Relaxed structures from a DFT study of the ligand transfer Cl* + Hacac → acac* + HCl, which hands acac to a top Cu atom (originally bonded to 3 Cl) on CuCl(110)

They can include metastable forms and reference structures, such as a clean host or a free molecule. Learned potentials proposed many of the starting structures, and made any amorphous part.

A slab (C5Cl39Cu40H7O2), relaxed in r2SCAN+rVV10 with the first 32 atoms held:
93
Lattice="13.0353 0 0 -4.3451 12.2898 0 0 0 27.5" pbc="T T F"
Cl 12.092 0.632 6
Cl 7.573 3.756 6.148
Cl -0.889 9.803 6.06
Cl 0.627 3.82 6.333
Cl 3.107 6.953 6.313
Cl 5.099 0.715 6.448
Cl 9.608 7.147 6.45
Cl 5.309 10.296 6.463
Cu 8.016 5.711 7.099
Cu 1.366 5.764 7.077
Cu 10.294 0.225 7.222
Cu 11.758 2.483 7.181
Cu 5.871 2.699 7.224
Cu 3.611 8.974 7.188
Cu -2.691 9.455 7.328
Cu -1.094 11.67 7.266
Cu 2.145 3.43 7.918
Cu 6.045 8.844 7.964
Cu 6.531 0.424 8.143
Cu -1.965 7.074 8.071
Cl 1.945 0.923 8.221
Cl 4.275 4.064 8.2
Cu 4.342 6.754 8.201
Cu 12.612 0.35 8.257
Cu 8.169 3.28 8.26
Cl 10.572 4.003 8.264
Cu -0.366 9.421 8.283
Cl 8.449 10.142 8.255
Cl 1.986 10.181 8.281
Cl 8.697 0.835 8.622
Cl 6.624 6.789 8.587
Cl 0.17 7.002 8.607
Cu 11.84 2.823 9.717
Cu 5.542 2.915 9.704
Cu 3.219 8.975 9.735
Cu -3.186 9.377 9.859
Cu -1.308 12.126 9.857
Cl 0.993 3.749 10.067
Cl 5.434 9.878 10.138
Cl 5.311 0.69 10.189
Cl 9.836 6.989 10.159
Cl 3.33 6.824 10.322
Cl 11.871 0.652 10.38
Cl 7.599 3.787 10.383
Cl -1.028 9.938 10.409
Cu 1.22 5.969 10.672
Cu 5.297 12.065 10.701
Cu 7.85 6.048 10.777
Cl 4.388 3.737 11.754
Cl 11.031 3.912 11.897
Cl 2.279 10.065 11.886
Cl 2.254 0.78 11.955
Cl 8.661 9.956 11.963
Cu 2.139 3.737 12.097
Cu 10.59 6.273 12.214
Cl -0.154 7.078 12.183
Cu 6.283 9.414 12.182
Cu 6.109 0.391 12.268
Cl 8.487 0.866 12.292
Cl 6.373 6.914 12.305
Cu 0.162 0.209 12.416
Cu 8.901 4.078 12.436
Cu 0.217 9.611 12.553
Cu 3.919 5.436 13.212
Cu 1.469 5.875 13.243
Cu 8.316 6.58 13.204
Cu 3.916 9.394 13.21
Cu 5.374 11.561 13.22
Cu -0.711 2.544 13.258
Cu 9.909 8.657 13.255
Cu -0.563 11.998 13.268
Cu 5.684 2.738 13.389
O 7.551 3.729 13.755
Cl 11.68 0.567 14.003
Cl 0.979 3.788 14.043
Cl 3.06 7.286 14.074
Cl -1.338 9.986 14.075
Cl 5.451 0.739 14.378
Cl 5.748 9.715 14.424
Cl 10.061 6.781 14.483
O 5.056 4.406 14.572
C 7.838 3.804 15.026
H 9.968 3.976 14.957
H 9.358 2.333 15.083
C 9.204 3.357 15.437
C 5.609 4.667 15.685
C 6.935 4.276 15.968
H 4.706 6.446 16.385
H 9.348 3.396 16.515
C 4.807 5.405 16.708
H 3.797 4.993 16.754
H 7.284 4.372 16.987
H 5.27 5.387 17.692

A slab (C5Cl39Cu40H7O2), relaxed in r2SCAN+rVV10 with the first 32 atoms held:
93
Lattice="13.0353 0 0 -4.3451 12.2898 0 0 0 27.5" pbc="T T F"
Cl 12.092 0.632 6
Cl 7.573 3.756 6.148
Cl -0.889 9.803 6.06
Cl 0.627 3.82 6.333
Cl 3.107 6.953 6.313
Cl 5.099 0.715 6.448
Cl 9.608 7.147 6.45
Cl 5.309 10.296 6.463
Cu 8.016 5.711 7.099
Cu 1.366 5.764 7.077
Cu 10.294 0.225 7.222
Cu 11.758 2.483 7.181
Cu 5.871 2.699 7.224
Cu 3.611 8.974 7.188
Cu -2.691 9.455 7.328
Cu -1.094 11.67 7.266
Cu 2.145 3.43 7.918
Cu 6.045 8.844 7.964
Cu 6.531 0.424 8.143
Cu -1.965 7.074 8.071
Cl 1.945 0.923 8.221
Cl 4.275 4.064 8.2
Cu 4.342 6.754 8.201
Cu 12.612 0.35 8.257
Cu 8.169 3.28 8.26
Cl 10.572 4.003 8.264
Cu -0.366 9.421 8.283
Cl 8.449 10.142 8.255
Cl 1.986 10.181 8.281
Cl 8.697 0.835 8.622
Cl 6.624 6.789 8.587
Cl 0.17 7.002 8.607
Cu 11.791 2.82 9.737
Cu 5.531 2.859 9.701
Cu 3.298 8.994 9.701
Cu -1.192 12.196 9.849
Cu -3.168 9.38 9.852
Cl 0.948 3.768 10.023
Cl 5.435 9.907 10.132
Cl 5.365 0.659 10.237
Cl 9.859 6.998 10.173
Cl 3.267 6.82 10.297
Cl 11.833 0.653 10.365
Cl 7.581 3.787 10.393
Cl -1.02 9.967 10.41
Cu 1.115 5.953 10.734
Cu 5.272 12.101 10.731
Cu 7.87 6.047 10.752
Cl 4.268 3.694 11.682
Cl 2.197 0.857 11.899
Cl 10.969 3.898 11.937
Cl 2.336 9.967 11.891
Cl 8.659 10.009 11.933
Cu 1.864 3.529 12.089
Cu 10.582 6.271 12.247
Cl 6.366 6.985 12.224
Cu 6.305 9.486 12.18
Cl 8.413 0.815 12.328
Cl -0.162 7.061 12.268
Cu 0.126 0.299 12.403
Cu 8.806 4.163 12.467
Cu 3.863 5.705 12.532
Cu 1.768 12.146 12.464
Cu 0.247 9.878 12.59
Cu -0.594 2.655 13.247
Cu 8.28 6.612 13.19
Cu 9.863 8.691 13.24
Cu 1.455 5.796 13.27
Cu 3.975 9.316 13.269
Cu 5.379 11.595 13.259
Cu -0.636 12.117 13.365
Cu 5.366 3.892 13.548
O 7.48 3.982 13.88
Cl 11.683 0.669 13.997
Cl 3.165 7.181 14.01
Cl -1.398 10.085 14.041
Cl 5.306 1.168 14.076
Cl 1.111 3.761 14.195
Cl 5.815 9.761 14.435
Cl 10.006 6.854 14.497
H 9.471 2.407 14.577
H 10.007 4.058 14.884
C 7.905 3.74 15.097
C 9.32 3.276 15.224
O 4.997 4.41 15.349
H 9.578 3.008 16.247
C 7.14 3.892 16.238
C 5.779 4.28 16.325
H 7.645 3.698 17.173
H 4.188 4.173 17.738
C 5.2 4.572 17.68
H 5.128 5.657 17.797
H 5.811 4.179 18.49
